Relaxed structures from a DFT study of gaseous CH3CHF2; name: 1,1-difluoroethane

They can include metastable forms and fragments. An ion may have rearranged or come apart. Learned potentials proposed many of the starting structures.

The neutral form of the molecule with SMILES CC(F)F (2 C, 2 F and 4 H atoms, singlet), relaxed in ωB97X-D3(BJ):
8
pbc="F F F"
C 0.785 0.074 0.059
C -0.698 -0.142 -0.076
F -1.321 0.095 1.119
F -1.222 0.74 -0.981
H 0.972 1.1 0.379
H 1.191 -0.617 0.8
H 1.272 -0.102 -0.901
H -0.979 -1.149 -0.399

The cation of the molecule with SMILES CC(F)F (2 C, 2 F and 4 H atoms, charge +1, doublet), relaxed in ωB97X-D3(BJ):
8
pbc="F F F"
C 0.947 0.121 0.089
C -0.886 -0.147 -0.094
F -1.372 0.04 1.078
F -1.268 0.712 -0.966
H 0.902 1.159 0.419
H 1.193 -0.628 0.838
H 1.288 -0.062 -0.928
H -0.804 -1.194 -0.434
